Relaxed structures from a DFT study of the reaction AsH3(g) + Cl* → AsH2* + HCl(g) (exchange with a surface group; the two bonds swap partners) at a surface Ge atom next to Si on Cl-covered Si(001)-2×1

They can include metastable forms, forms that only their symmetry keeps from distorting, and reference structures, such as a clean host or a free molecule. Many lattices were held, and may come from another functional. Learned potentials proposed many of the starting structures, and made any amorphous part.

A slab (16 Cl, 1 Ge, 32 H and 111 Si atoms), relaxed in r2SCAN+rVV10 with the first 64 atoms held:
160
Lattice="15.3748 0 0 0 15.3748 0 0 0 27.5" pbc="T T F"
H 1.922 0.789 6
H 5.766 0.789 6
H 9.609 0.789 6
H 13.453 0.789 6
H 1.922 3.055 6
H 5.766 3.055 6
H 9.609 3.055 6
H 13.453 3.055 6
H 1.922 4.633 6
H 5.766 4.633 6
H 9.609 4.633 6
H 13.453 4.633 6
H 1.922 6.899 6
H 5.766 6.899 6
H 9.609 6.899 6
H 13.453 6.899 6
H 1.922 8.476 6
H 5.766 8.476 6
H 9.609 8.476 6
H 13.453 8.476 6
H 1.922 10.742 6
H 5.766 10.742 6
H 9.609 10.742 6
H 13.453 10.742 6
H 1.922 12.32 6
H 5.766 12.32 6
H 9.609 12.32 6
H 13.453 12.32 6
H 1.922 14.586 6
H 5.766 14.586 6
H 9.609 14.586 6
H 13.453 14.586 6
Si 1.922 1.922 6.968
Si 5.766 1.922 6.968
Si 9.609 1.922 6.968
Si 13.453 1.922 6.968
Si 1.922 5.766 6.968
Si 5.766 5.766 6.968
Si 9.609 5.766 6.968
Si 13.453 5.766 6.968
Si 1.922 9.609 6.968
Si 5.766 9.609 6.968
Si 9.609 9.609 6.968
Si 13.453 9.609 6.968
Si 1.922 13.453 6.968
Si 5.766 13.453 6.968
Si 9.609 13.453 6.968
Si 13.453 13.453 6.968
Si 0 1.922 8.327
Si 3.844 1.922 8.327
Si 7.687 1.922 8.327
Si 11.531 1.922 8.327
Si 0 5.766 8.327
Si 3.844 5.766 8.327
Si 7.687 5.766 8.327
Si 11.531 5.766 8.327
Si 0 9.609 8.327
Si 3.844 9.609 8.327
Si 7.687 9.609 8.327
Si 11.531 9.609 8.327
Si 0 13.453 8.327
Si 3.844 13.453 8.327
Si 7.687 13.453 8.327
Si 11.531 13.453 8.327
Si 3.873 0 9.683
Si 7.656 0 9.683
Si 11.562 0 9.682
Si 15.344 0 9.683
Si 3.873 3.843 9.681
Si 7.658 3.844 9.684
Si 11.562 3.843 9.682
Si 15.344 3.843 9.682
Si 3.874 7.687 9.684
Si 7.658 7.687 9.684
Si 11.559 7.687 9.686
Si 15.343 7.687 9.684
Si 3.873 11.532 9.681
Si 7.657 11.531 9.683
Si 11.562 11.531 9.682
Si 15.344 11.532 9.682
Si 1.921 -0.001 10.961
Si 9.609 0 10.96
Si 1.921 3.843 10.961
Si 9.611 3.844 10.962
Si 1.921 7.687 10.962
Si 9.606 7.688 10.968
Si 1.921 11.531 10.961
Si 9.611 11.531 10.962
Si 5.764 0 11.116
Si 13.452 0 11.117
Si 5.763 3.841 11.113
Si 13.453 3.842 11.115
Si 5.767 7.688 11.118
Si 13.452 7.687 11.118
Si 5.763 11.534 11.114
Si 13.453 11.532 11.115
Si 1.921 1.921 12.281
Si 9.608 1.921 12.282
Si 1.921 5.764 12.282
Si 9.607 5.763 12.288
Si 1.92 9.609 12.282
Si 9.606 9.612 12.288
Si 1.92 13.452 12.283
Si 9.608 13.454 12.281
Si 5.763 1.921 12.513
Si 13.452 1.921 12.513
Si 5.76 5.761 12.51
Si 13.454 5.762 12.512
Si 5.758 9.614 12.511
Si 13.453 9.612 12.512
Si 5.761 13.454 12.513
Si 13.45 13.453 12.513
Si 0.092 1.922 13.762
Si 3.748 1.92 13.763
Si 7.779 1.917 13.761
Si 11.437 1.92 13.763
Si 7.77 5.728 13.758
Si 0.093 5.764 13.763
Si 3.748 5.765 13.762
Si 11.441 5.76 13.765
Si 0.092 9.609 13.762
Si 3.747 9.61 13.764
Si 7.769 9.647 13.758
Si 11.44 9.615 13.766
Si 0.09 13.452 13.762
Si 3.748 13.453 13.766
Si 7.778 13.459 13.759
Si 11.435 13.454 13.764
Si 0.708 -0.001 14.973
Si 3.127 0 14.977
Si 8.396 0 14.972
Si 10.814 0 14.977
Si 0.714 3.842 14.976
Si 3.132 3.843 14.975
Si 8.4 3.827 14.982
Si 10.819 3.839 14.977
Si 0.713 7.687 14.973
Si 3.131 7.687 14.975
Ge 8.408 7.688 14.983
Si 10.869 7.687 14.987
Si 0.71 11.53 14.975
Si 3.128 11.531 14.978
Si 8.397 11.55 14.981
Si 10.815 11.535 14.979
Cl 3.822 0.001 16.913
Cl 7.68 0.002 16.901
Cl 11.51 -0.001 16.912
Cl 0.011 3.841 16.909
Cl 3.844 3.847 16.904
Cl 7.696 3.839 16.912
Cl 11.532 3.839 16.906
Cl 0.007 7.685 16.905
Cl 3.836 7.686 16.906
Cl 11.575 7.686 16.913
Cl 0.007 11.526 16.908
Cl 3.825 11.529 16.913
Cl 7.69 11.548 16.91
Cl 11.523 11.531 16.909
Cl 15.369 15.372 16.902
Cl 7.683 7.694 17.024

A slab (1 As, 16 Cl, 1 Ge, 35 H and 111 Si atoms), relaxed in r2SCAN+rVV10 with the first 64 atoms held:
164
Lattice="15.3748 0 0 0 15.3748 0 0 0 27.5" pbc="T T F"
H 1.922 0.789 6
H 5.766 0.789 6
H 9.609 0.789 6
H 13.453 0.789 6
H 1.922 3.055 6
H 5.766 3.055 6
H 9.609 3.055 6
H 13.453 3.055 6
H 1.922 4.633 6
H 5.766 4.633 6
H 9.609 4.633 6
H 13.453 4.633 6
H 1.922 6.899 6
H 5.766 6.899 6
H 9.609 6.899 6
H 13.453 6.899 6
H 1.922 8.476 6
H 5.766 8.476 6
H 9.609 8.476 6
H 13.453 8.476 6
H 1.922 10.742 6
H 5.766 10.742 6
H 9.609 10.742 6
H 13.453 10.742 6
H 1.922 12.32 6
H 5.766 12.32 6
H 9.609 12.32 6
H 13.453 12.32 6
H 1.922 14.586 6
H 5.766 14.586 6
H 9.609 14.586 6
H 13.453 14.586 6
Si 1.922 1.922 6.968
Si 5.766 1.922 6.968
Si 9.609 1.922 6.968
Si 13.453 1.922 6.968
Si 1.922 5.766 6.968
Si 5.766 5.766 6.968
Si 9.609 5.766 6.968
Si 13.453 5.766 6.968
Si 1.922 9.609 6.968
Si 5.766 9.609 6.968
Si 9.609 9.609 6.968
Si 13.453 9.609 6.968
Si 1.922 13.453 6.968
Si 5.766 13.453 6.968
Si 9.609 13.453 6.968
Si 13.453 13.453 6.968
Si 0 1.922 8.327
Si 3.844 1.922 8.327
Si 7.687 1.922 8.327
Si 11.531 1.922 8.327
Si 0 5.766 8.327
Si 3.844 5.766 8.327
Si 7.687 5.766 8.327
Si 11.531 5.766 8.327
Si 0 9.609 8.327
Si 3.844 9.609 8.327
Si 7.687 9.609 8.327
Si 11.531 9.609 8.327
Si 0 13.453 8.327
Si 3.844 13.453 8.327
Si 7.687 13.453 8.327
Si 11.531 13.453 8.327
Si 3.874 0 9.683
Si 7.657 0 9.683
Si 11.563 0 9.682
Si 15.345 0 9.683
Si 3.873 3.843 9.681
Si 7.658 3.844 9.683
Si 11.563 3.843 9.682
Si 15.345 3.843 9.682
Si 3.874 7.687 9.684
Si 7.657 7.687 9.684
Si 11.559 7.687 9.686
Si 15.344 7.687 9.683
Si 3.873 11.532 9.681
Si 7.658 11.531 9.683
Si 11.563 11.531 9.682
Si 15.345 11.531 9.682
Si 1.922 0 10.961
Si 9.61 0 10.96
Si 1.922 3.843 10.961
Si 9.612 3.843 10.961
Si 1.921 7.687 10.961
Si 9.607 7.687 10.968
Si 1.922 11.531 10.961
Si 9.612 11.531 10.961
Si 5.765 0 11.116
Si 13.454 0 11.117
Si 5.764 3.841 11.113
Si 13.454 3.842 11.115
Si 5.767 7.687 11.118
Si 13.452 7.687 11.118
Si 5.764 11.534 11.113
Si 13.454 11.532 11.115
Si 1.922 1.922 12.282
Si 9.611 1.921 12.282
Si 1.921 5.765 12.282
Si 9.608 5.762 12.287
Si 1.921 9.609 12.282
Si 9.608 9.612 12.287
Si 1.922 13.453 12.282
Si 9.611 13.454 12.281
Si 5.765 1.921 12.513
Si 13.454 1.922 12.513
Si 5.759 5.761 12.51
Si 13.454 5.763 12.511
Si 5.759 9.614 12.51
Si 13.454 9.612 12.511
Si 5.765 13.454 12.513
Si 13.454 13.453 12.513
Si 0.094 1.921 13.763
Si 3.751 1.922 13.763
Si 7.781 1.915 13.761
Si 11.439 1.921 13.763
Si 7.771 5.727 13.755
Si 0.093 5.765 13.762
Si 3.748 5.765 13.764
Si 11.442 5.76 13.765
Si 0.093 9.61 13.762
Si 3.748 9.61 13.764
Si 7.77 9.649 13.755
Si 11.442 9.616 13.765
Si 0.094 13.453 13.763
Si 3.751 13.453 13.763
Si 7.782 13.46 13.76
Si 11.439 13.454 13.761
Si 0.713 0 14.975
Si 3.132 0 14.975
Si 8.402 0 14.974
Si 10.821 0 14.975
Si 0.712 3.843 14.975
Si 3.131 3.843 14.976
Si 8.4 3.826 14.981
Si 10.819 3.84 14.979
Si 0.712 7.687 14.973
Si 3.131 7.688 14.976
Ge 8.41 7.688 14.975
Si 10.87 7.688 14.986
Si 0.712 11.531 14.976
Si 3.131 11.532 14.976
Si 8.401 11.55 14.98
Si 10.821 11.536 14.979
Cl 0.005 -0.001 16.907
Cl 3.838 0.001 16.907
Cl 7.697 0 16.906
Cl 11.525 0.002 16.907
Cl 0.006 3.843 16.907
Cl 3.836 3.843 16.908
Cl 7.693 3.832 16.91
Cl 11.523 3.843 16.911
Cl 0.007 7.687 16.905
Cl 3.834 7.688 16.907
Cl 11.569 7.688 16.915
Cl 0.006 11.529 16.908
Cl 3.838 11.532 16.907
Cl 7.69 11.544 16.908
Cl 11.528 11.536 16.907
Cl 7.671 7.68 17.013
As 9.378 9.482 19.799
H 9.408 7.966 19.872
H 7.861 9.496 19.866
H 9.486 9.597 21.312

A slab (1 As, 16 Cl, 1 Ge, 35 H and 111 Si atoms), relaxed in r2SCAN+rVV10 with the first 64 atoms held:
164
Lattice="15.3748 0 0 0 15.3748 0 0 0 27.5" pbc="T T F"
H 1.922 0.789 6
H 5.766 0.789 6
H 9.609 0.789 6
H 13.453 0.789 6
H 1.922 3.055 6
H 5.766 3.055 6
H 9.609 3.055 6
H 13.453 3.055 6
H 1.922 4.633 6
H 5.766 4.633 6
H 9.609 4.633 6
H 13.453 4.633 6
H 1.922 6.899 6
H 5.766 6.899 6
H 9.609 6.899 6
H 13.453 6.899 6
H 1.922 8.476 6
H 5.766 8.476 6
H 9.609 8.476 6
H 13.453 8.476 6
H 1.922 10.742 6
H 5.766 10.742 6
H 9.609 10.742 6
H 13.453 10.742 6
H 1.922 12.32 6
H 5.766 12.32 6
H 9.609 12.32 6
H 13.453 12.32 6
H 1.922 14.586 6
H 5.766 14.586 6
H 9.609 14.586 6
H 13.453 14.586 6
Si 1.922 1.922 6.968
Si 5.766 1.922 6.968
Si 9.609 1.922 6.968
Si 13.453 1.922 6.968
Si 1.922 5.766 6.968
Si 5.766 5.766 6.968
Si 9.609 5.766 6.968
Si 13.453 5.766 6.968
Si 1.922 9.609 6.968
Si 5.766 9.609 6.968
Si 9.609 9.609 6.968
Si 13.453 9.609 6.968
Si 1.922 13.453 6.968
Si 5.766 13.453 6.968
Si 9.609 13.453 6.968
Si 13.453 13.453 6.968
Si 0 1.922 8.327
Si 3.844 1.922 8.327
Si 7.687 1.922 8.327
Si 11.531 1.922 8.327
Si 0 5.766 8.327
Si 3.844 5.766 8.327
Si 7.687 5.766 8.327
Si 11.531 5.766 8.327
Si 0 9.609 8.327
Si 3.844 9.609 8.327
Si 7.687 9.609 8.327
Si 11.531 9.609 8.327
Si 0 13.453 8.327
Si 3.844 13.453 8.327
Si 7.687 13.453 8.327
Si 11.531 13.453 8.327
Si 3.877 0.001 9.684
Si 7.656 0 9.683
Si 11.563 -0.001 9.678
Si 15.348 -0.001 9.678
Si 3.873 3.843 9.686
Si 7.659 3.844 9.689
Si 11.544 3.845 9.688
Si 15.35 3.843 9.681
Si 3.874 7.685 9.688
Si 7.659 7.687 9.688
Si 11.544 7.683 9.689
Si 15.35 7.688 9.681
Si 3.875 11.531 9.68
Si 7.656 11.53 9.682
Si 11.568 11.534 9.671
Si 15.352 11.534 9.675
Si 9.618 11.534 10.945
Si 1.923 0.003 10.959
Si 9.612 0.002 10.957
Si 1.923 3.852 10.97
Si 9.599 3.869 10.99
Si 9.597 7.641 10.99
Si 1.923 7.675 10.971
Si 1.925 11.531 10.959
Si 5.767 0.011 11.122
Si 13.45 3.838 11.096
Si 5.766 3.853 11.12
Si 5.769 7.668 11.122
Si 13.45 7.689 11.098
Si 5.764 11.529 11.118
Si 13.459 11.546 11.096
Si 13.456 15.372 11.105
Si 1.924 1.923 12.282
Si 9.61 1.922 12.277
Si 1.932 5.763 12.311
Si 1.925 9.608 12.275
Si 9.629 9.605 12.251
Si 1.921 13.454 12.276
Si 9.616 13.45 12.273
Si 9.481 5.752 12.379
Si 5.767 1.936 12.525
Si 13.46 1.916 12.492
Si 5.741 5.758 12.54
Si 13.447 5.761 12.479
Si 5.746 9.597 12.509
Si 13.469 9.627 12.473
Si 5.759 13.456 12.507
Si 13.46 13.457 12.506
Si 11.453 1.915 13.739
Si 0.067 5.761 13.738
Si 11.433 5.752 13.702
Si 0.087 9.624 13.74
Si 11.471 9.642 13.727
Si 7.787 9.671 13.71
Si 7.78 13.473 13.745
Si 0.087 1.92 13.752
Si 3.745 1.934 13.772
Si 7.793 1.926 13.772
Si 3.748 5.772 13.835
Si 3.737 9.602 13.778
Si 0.095 13.458 13.761
Si 3.747 13.46 13.759
Si 11.446 13.465 13.757
Si 7.6 5.716 14.028
Si 0.649 7.691 14.944
Ge 8.531 7.729 14.879
Si 10.955 7.698 14.923
Si 8.415 11.557 14.938
Si 0.712 0.006 14.971
Si 3.129 0.005 14.972
Si 8.405 -0.001 14.969
Si 10.823 0.009 14.97
Si 0.678 3.847 14.962
Si 3.088 3.835 15.003
Si 8.486 3.786 15.044
Si 10.885 3.843 14.951
Si 3.057 7.703 15.002
Si 0.71 11.534 14.969
Si 3.129 11.538 14.967
Si 10.828 11.542 14.96
Cl 5.975 5.938 15.837
Cl 0.01 0.001 16.906
Cl 11.521 0.001 16.907
Cl 15.337 3.845 16.892
Cl 11.667 3.863 16.858
Cl 11.563 7.68 16.902
Cl 15.256 7.697 16.856
Cl 0.007 11.525 16.905
Cl 7.686 11.456 16.882
Cl 11.495 11.501 16.911
Cl 3.842 11.556 16.903
Cl 7.693 15.286 16.899
Cl 3.831 15.351 16.907
Cl 8.022 3.555 17.046
Cl 3.644 3.712 16.979
Cl 3.53 7.852 17.009
As 7.932 7.895 17.282
H 6.545 8.344 17.604
H 8.067 6.594 18.003
H 8.793 8.818 18.093

A slab (1 As, 16 Cl, 1 Ge, 35 H and 111 Si atoms), relaxed in r2SCAN+rVV10 with the first 64 atoms held:
164
Lattice="15.3748 0 0 0 15.3748 0 0 0 27.5" pbc="T T F"
H 1.922 0.789 6
H 5.766 0.789 6
H 9.609 0.789 6
H 13.453 0.789 6
H 1.922 3.055 6
H 5.766 3.055 6
H 9.609 3.055 6
H 13.453 3.055 6
H 1.922 4.633 6
H 5.766 4.633 6
H 9.609 4.633 6
H 13.453 4.633 6
H 1.922 6.899 6
H 5.766 6.899 6
H 9.609 6.899 6
H 13.453 6.899 6
H 1.922 8.476 6
H 5.766 8.476 6
H 9.609 8.476 6
H 13.453 8.476 6
H 1.922 10.742 6
H 5.766 10.742 6
H 9.609 10.742 6
H 13.453 10.742 6
H 1.922 12.32 6
H 5.766 12.32 6
H 9.609 12.32 6
H 13.453 12.32 6
H 1.922 14.586 6
H 5.766 14.586 6
H 9.609 14.586 6
H 13.453 14.586 6
Si 1.922 1.922 6.968
Si 5.766 1.922 6.968
Si 9.609 1.922 6.968
Si 13.453 1.922 6.968
Si 1.922 5.766 6.968
Si 5.766 5.766 6.968
Si 9.609 5.766 6.968
Si 13.453 5.766 6.968
Si 1.922 9.609 6.968
Si 5.766 9.609 6.968
Si 9.609 9.609 6.968
Si 13.453 9.609 6.968
Si 1.922 13.453 6.968
Si 5.766 13.453 6.968
Si 9.609 13.453 6.968
Si 13.453 13.453 6.968
Si 0 1.922 8.327
Si 3.844 1.922 8.327
Si 7.687 1.922 8.327
Si 11.531 1.922 8.327
Si 0 5.766 8.327
Si 3.844 5.766 8.327
Si 7.687 5.766 8.327
Si 11.531 5.766 8.327
Si 0 9.609 8.327
Si 3.844 9.609 8.327
Si 7.687 9.609 8.327
Si 11.531 9.609 8.327
Si 0 13.453 8.327
Si 3.844 13.453 8.327
Si 7.687 13.453 8.327
Si 11.531 13.453 8.327
Si 3.876 0.001 9.68
Si 7.654 0.001 9.681
Si 3.884 3.848 9.693
Si 7.653 3.846 9.692
Si 11.553 3.844 9.682
Si 15.356 3.845 9.684
Si 3.883 7.684 9.693
Si 7.651 7.683 9.693
Si 11.547 7.686 9.684
Si 15.353 7.686 9.684
Si 3.878 11.53 9.681
Si 7.656 11.531 9.68
Si 11.561 11.534 9.674
Si 15.344 11.534 9.674
Si 11.562 15.372 9.672
Si 15.345 15.373 9.675
Si 1.92 11.536 10.949
Si 9.612 15.371 10.947
Si 1.921 0.001 10.951
Si 9.603 3.85 10.973
Si 1.934 3.853 10.975
Si 1.932 7.678 10.973
Si 9.597 7.675 10.979
Si 9.612 11.528 10.951
Si 5.763 0.008 11.118
Si 13.454 3.835 11.095
Si 5.769 3.863 11.149
Si 13.45 7.697 11.095
Si 5.768 11.525 11.119
Si 13.453 11.543 11.098
Si 13.452 15.363 11.098
Si 5.767 7.668 11.15
Si 1.921 1.917 12.275
Si 9.613 1.911 12.269
Si 1.95 5.766 12.322
Si 9.577 5.759 12.321
Si 1.916 9.617 12.268
Si 9.606 9.613 12.275
Si 1.917 13.455 12.271
Si 9.616 13.451 12.266
Si 5.763 1.929 12.525
Si 13.45 1.905 12.48
Si 13.448 5.767 12.463
Si 5.777 9.603 12.525
Si 13.447 9.627 12.481
Si 5.763 13.456 12.504
Si 13.45 13.453 12.507
Si 5.775 5.765 12.604
Si 0.075 1.904 13.733
Si 11.452 1.903 13.736
Si 0.063 5.766 13.723
Si 11.459 5.766 13.724
Si 0.074 9.631 13.735
Si 3.743 9.625 13.749
Si 11.447 9.626 13.736
Si 3.745 13.457 13.746
Si 7.784 13.463 13.736
Si 3.737 1.922 13.77
Si 7.793 1.913 13.756
Si 7.8 9.61 13.771
Si 0.09 13.457 13.755
Si 11.437 13.453 13.758
Si 3.749 5.751 13.88
Si 7.795 5.764 13.885
Si 0.626 3.84 14.934
Si 10.89 3.839 14.933
Si 0.636 7.694 14.933
Si 10.909 7.692 14.944
Si 8.393 11.549 14.946
Si 0.708 0.002 14.969
Si 10.82 -0.001 14.969
Si 3.029 3.795 15.017
Si 8.487 3.789 14.99
Si 3.037 7.735 14.955
Si 0.706 11.536 14.966
Si 3.123 11.544 14.965
Si 10.812 11.532 14.966
Si 3.126 15.367 14.971
Si 8.403 15.366 14.965
Ge 8.467 7.729 15.117
Cl 5.866 5.665 16.703
Cl 15.241 3.85 16.844
Cl 11.768 7.671 16.818
Cl 0.005 0.008 16.902
Cl 11.519 0.003 16.904
Cl 11.607 3.849 16.861
H 4.977 6.601 16.899
Cl 15.346 7.687 16.878
Cl 0.002 11.526 16.9
Cl 11.494 11.511 16.909
Cl 3.833 11.573 16.897
Cl 7.656 11.578 16.874
Cl 3.839 15.319 16.9
Cl 7.684 15.302 16.891
Cl 3.418 3.546 17.022
Cl 8.055 3.515 16.99
Cl 3.496 7.982 16.987
As 7.906 8.066 17.469
H 9.165 8.912 17.632
H 8.654 6.796 17.848

A slab (1 As, 16 Cl, 1 Ge, 35 H and 111 Si atoms), relaxed in r2SCAN+rVV10 with the first 64 atoms held:
164
Lattice="15.3748 0 0 0 15.3748 0 0 0 27.5" pbc="T T F"
H 1.922 0.789 6
H 5.766 0.789 6
H 9.609 0.789 6
H 13.453 0.789 6
H 1.922 3.055 6
H 5.766 3.055 6
H 9.609 3.055 6
H 13.453 3.055 6
H 1.922 4.633 6
H 5.766 4.633 6
H 9.609 4.633 6
H 13.453 4.633 6
H 1.922 6.899 6
H 5.766 6.899 6
H 9.609 6.899 6
H 13.453 6.899 6
H 1.922 8.476 6
H 5.766 8.476 6
H 9.609 8.476 6
H 13.453 8.476 6
H 1.922 10.742 6
H 5.766 10.742 6
H 9.609 10.742 6
H 13.453 10.742 6
H 1.922 12.32 6
H 5.766 12.32 6
H 9.609 12.32 6
H 13.453 12.32 6
H 1.922 14.586 6
H 5.766 14.586 6
H 9.609 14.586 6
H 13.453 14.586 6
Si 1.922 1.922 6.968
Si 5.766 1.922 6.968
Si 9.609 1.922 6.968
Si 13.453 1.922 6.968
Si 1.922 5.766 6.968
Si 5.766 5.766 6.968
Si 9.609 5.766 6.968
Si 13.453 5.766 6.968
Si 1.922 9.609 6.968
Si 5.766 9.609 6.968
Si 9.609 9.609 6.968
Si 13.453 9.609 6.968
Si 1.922 13.453 6.968
Si 5.766 13.453 6.968
Si 9.609 13.453 6.968
Si 13.453 13.453 6.968
Si 0 1.922 8.327
Si 3.844 1.922 8.327
Si 7.687 1.922 8.327
Si 11.531 1.922 8.327
Si 0 5.766 8.327
Si 3.844 5.766 8.327
Si 7.687 5.766 8.327
Si 11.531 5.766 8.327
Si 0 9.609 8.327
Si 3.844 9.609 8.327
Si 7.687 9.609 8.327
Si 11.531 9.609 8.327
Si 0 13.453 8.327
Si 3.844 13.453 8.327
Si 7.687 13.453 8.327
Si 11.531 13.453 8.327
Si 3.874 0 9.683
Si 7.658 0 9.683
Si 11.563 0 9.683
Si 15.345 0 9.683
Si 3.873 3.843 9.681
Si 7.657 3.844 9.683
Si 11.563 3.843 9.682
Si 15.345 3.843 9.682
Si 3.874 7.687 9.684
Si 7.657 7.687 9.684
Si 11.56 7.687 9.685
Si 15.344 7.687 9.683
Si 3.873 11.532 9.681
Si 7.658 11.531 9.683
Si 11.564 11.531 9.682
Si 15.346 11.532 9.682
Si 1.922 0 10.962
Si 9.611 0 10.96
Si 1.922 3.844 10.961
Si 9.611 3.842 10.961
Si 1.921 7.688 10.962
Si 9.607 7.687 10.967
Si 1.922 11.531 10.962
Si 9.612 11.533 10.96
Si 5.766 0 11.116
Si 13.454 0 11.117
Si 5.763 3.841 11.114
Si 13.454 3.842 11.115
Si 5.766 7.687 11.119
Si 13.452 7.687 11.118
Si 5.764 11.534 11.113
Si 13.455 11.533 11.115
Si 1.923 1.922 12.282
Si 9.611 1.921 12.282
Si 1.92 5.765 12.282
Si 9.608 5.762 12.286
Si 1.921 9.61 12.283
Si 9.609 9.613 12.285
Si 1.924 13.453 12.283
Si 9.612 13.454 12.282
Si 5.766 1.921 12.513
Si 13.456 1.922 12.513
Si 5.758 5.761 12.51
Si 13.455 5.763 12.511
Si 5.758 9.614 12.51
Si 13.457 9.612 12.511
Si 5.767 13.454 12.513
Si 13.456 13.453 12.513
Si 0.095 1.922 13.764
Si 3.751 1.923 13.763
Si 7.781 1.914 13.761
Si 11.44 1.92 13.761
Si 7.77 5.726 13.754
Si 0.093 5.766 13.764
Si 3.747 5.765 13.764
Si 11.442 5.76 13.764
Si 0.094 9.61 13.765
Si 3.748 9.609 13.764
Si 11.443 9.616 13.762
Si 7.771 9.65 13.752
Si 0.096 13.453 13.764
Si 3.752 13.453 13.764
Si 7.782 13.46 13.761
Si 11.441 13.454 13.762
Si 0.714 0 14.976
Si 3.133 0 14.976
Si 8.403 0 14.975
Si 10.821 0 14.975
Si 0.712 3.844 14.977
Si 3.13 3.843 14.977
Si 8.401 3.826 14.98
Si 10.819 3.839 14.976
Si 0.712 7.688 14.977
Si 3.131 7.687 14.977
Ge 8.412 7.688 14.971
Si 10.873 7.688 14.983
Si 0.714 11.532 14.977
Si 3.132 11.532 14.976
Si 8.402 11.548 14.98
Si 10.82 11.535 14.978
Cl 0.009 0 16.908
Cl 3.842 0.001 16.907
Cl 11.53 0 16.906
Cl 0.003 3.845 16.907
Cl 3.835 3.843 16.908
Cl 7.697 3.835 16.911
Cl 11.53 3.841 16.906
Cl 0.014 7.687 16.912
Cl 3.831 7.684 16.909
Cl 11.582 7.689 16.909
Cl 0.01 11.534 16.91
Cl 3.841 11.534 16.906
Cl 7.696 11.538 16.91
Cl 11.528 11.531 16.908
Cl 7.696 15.373 16.906
Cl 7.677 7.696 17.009
H 9.391 5.743 18.838
As 10.393 5.773 19.976
H 9.636 4.693 20.73
H 9.614 6.867 20.687

A slab (1 As, 16 Cl, 1 Ge, 35 H and 111 Si atoms), relaxed in r2SCAN+rVV10 with the first 64 atoms held:
164
Lattice="15.3748 0 0 0 15.3748 0 0 0 27.5" pbc="T T F"
H 1.922 0.789 6
H 5.766 0.789 6
H 9.609 0.789 6
H 13.453 0.789 6
H 1.922 3.055 6
H 5.766 3.055 6
H 9.609 3.055 6
H 13.453 3.055 6
H 1.922 4.633 6
H 5.766 4.633 6
H 9.609 4.633 6
H 13.453 4.633 6
H 1.922 6.899 6
H 5.766 6.899 6
H 9.609 6.899 6
H 13.453 6.899 6
H 1.922 8.476 6
H 5.766 8.476 6
H 9.609 8.476 6
H 13.453 8.476 6
H 1.922 10.742 6
H 5.766 10.742 6
H 9.609 10.742 6
H 13.453 10.742 6
H 1.922 12.32 6
H 5.766 12.32 6
H 9.609 12.32 6
H 13.453 12.32 6
H 1.922 14.586 6
H 5.766 14.586 6
H 9.609 14.586 6
H 13.453 14.586 6
Si 1.922 1.922 6.968
Si 5.766 1.922 6.968
Si 9.609 1.922 6.968
Si 13.453 1.922 6.968
Si 1.922 5.766 6.968
Si 5.766 5.766 6.968
Si 9.609 5.766 6.968
Si 13.453 5.766 6.968
Si 1.922 9.609 6.968
Si 5.766 9.609 6.968
Si 9.609 9.609 6.968
Si 13.453 9.609 6.968
Si 1.922 13.453 6.968
Si 5.766 13.453 6.968
Si 9.609 13.453 6.968
Si 13.453 13.453 6.968
Si 0 1.922 8.327
Si 3.844 1.922 8.327
Si 7.687 1.922 8.327
Si 11.531 1.922 8.327
Si 0 5.766 8.327
Si 3.844 5.766 8.327
Si 7.687 5.766 8.327
Si 11.531 5.766 8.327
Si 0 9.609 8.327
Si 3.844 9.609 8.327
Si 7.687 9.609 8.327
Si 11.531 9.609 8.327
Si 0 13.453 8.327
Si 3.844 13.453 8.327
Si 7.687 13.453 8.327
Si 11.531 13.453 8.327
Si 3.873 0 9.682
Si 7.655 0 9.683
Si 11.561 0 9.682
Si 15.343 0 9.683
Si 3.873 3.843 9.681
Si 7.658 3.844 9.684
Si 11.562 3.843 9.682
Si 15.344 3.843 9.682
Si 3.875 7.687 9.684
Si 7.657 7.687 9.684
Si 11.558 7.687 9.686
Si 15.343 7.687 9.683
Si 3.872 11.532 9.681
Si 7.656 11.531 9.684
Si 11.561 11.532 9.681
Si 15.343 11.531 9.682
Si 1.92 -0.001 10.96
Si 9.608 0 10.96
Si 1.922 3.842 10.96
Si 9.611 3.845 10.962
Si 1.921 7.688 10.96
Si 9.606 7.687 10.969
Si 1.92 11.531 10.961
Si 9.61 11.532 10.961
Si 5.763 0 11.116
Si 13.451 0 11.116
Si 5.764 3.841 11.114
Si 13.453 3.843 11.115
Si 5.766 7.687 11.119
Si 13.45 7.687 11.118
Si 5.762 11.534 11.114
Si 13.452 11.532 11.114
Si 1.92 1.921 12.281
Si 9.608 1.921 12.28
Si 1.92 5.765 12.279
Si 9.607 5.763 12.29
Si 1.918 9.609 12.281
Si 9.605 9.613 12.286
Si 1.919 13.452 12.282
Si 9.607 13.454 12.282
Si 5.762 1.921 12.513
Si 13.45 1.922 12.512
Si 5.761 5.761 12.511
Si 13.453 5.763 12.513
Si 5.756 9.614 12.51
Si 13.45 9.612 12.511
Si 5.758 13.454 12.514
Si 13.447 13.453 12.512
Si 0.09 1.922 13.759
Si 3.747 1.92 13.764
Si 7.779 1.917 13.76
Si 11.435 1.919 13.762
Si 7.771 5.728 13.761
Si 0.093 5.764 13.761
Si 3.747 5.765 13.761
Si 11.441 5.762 13.768
Si 0.089 9.608 13.761
Si 3.744 9.612 13.764
Si 7.768 9.645 13.755
Si 11.437 9.618 13.765
Si 0.088 13.452 13.759
Si 3.744 13.453 13.767
Si 7.776 13.459 13.759
Si 11.433 13.454 13.765
Si 0.704 0 14.971
Si 3.123 0.001 14.977
Si 8.395 0 14.972
Si 10.813 0.001 14.977
Si 0.711 3.842 14.973
Si 3.13 3.844 14.974
Si 8.399 3.825 14.984
Si 10.819 3.839 14.978
Si 0.712 7.686 14.973
Si 3.131 7.687 14.974
Ge 8.408 7.689 14.983
Si 10.871 7.691 14.989
Si 0.704 11.531 14.972
Si 3.123 11.531 14.979
Si 8.392 11.548 14.979
Si 10.811 11.536 14.982
Cl 3.814 0.003 16.915
Cl 7.679 -0.001 16.9
Cl 11.511 0.001 16.913
Cl 15.365 -0.001 16.899
Cl 0 3.839 16.903
Cl 3.843 3.848 16.902
Cl 7.689 3.824 16.912
Cl 11.544 3.827 16.903
Cl 0.009 7.682 16.906
Cl 3.841 7.688 16.901
Cl 11.592 7.703 16.908
Cl 3.818 11.531 16.914
Cl 7.679 11.543 16.905
Cl 11.505 11.536 16.918
Cl 15.358 11.531 16.898
Cl 7.663 7.704 17.015
As 9.734 5.642 19.704
H 9.74 4.203 20.194
H 10.912 5.987 20.602
H 8.749 6.045 20.788
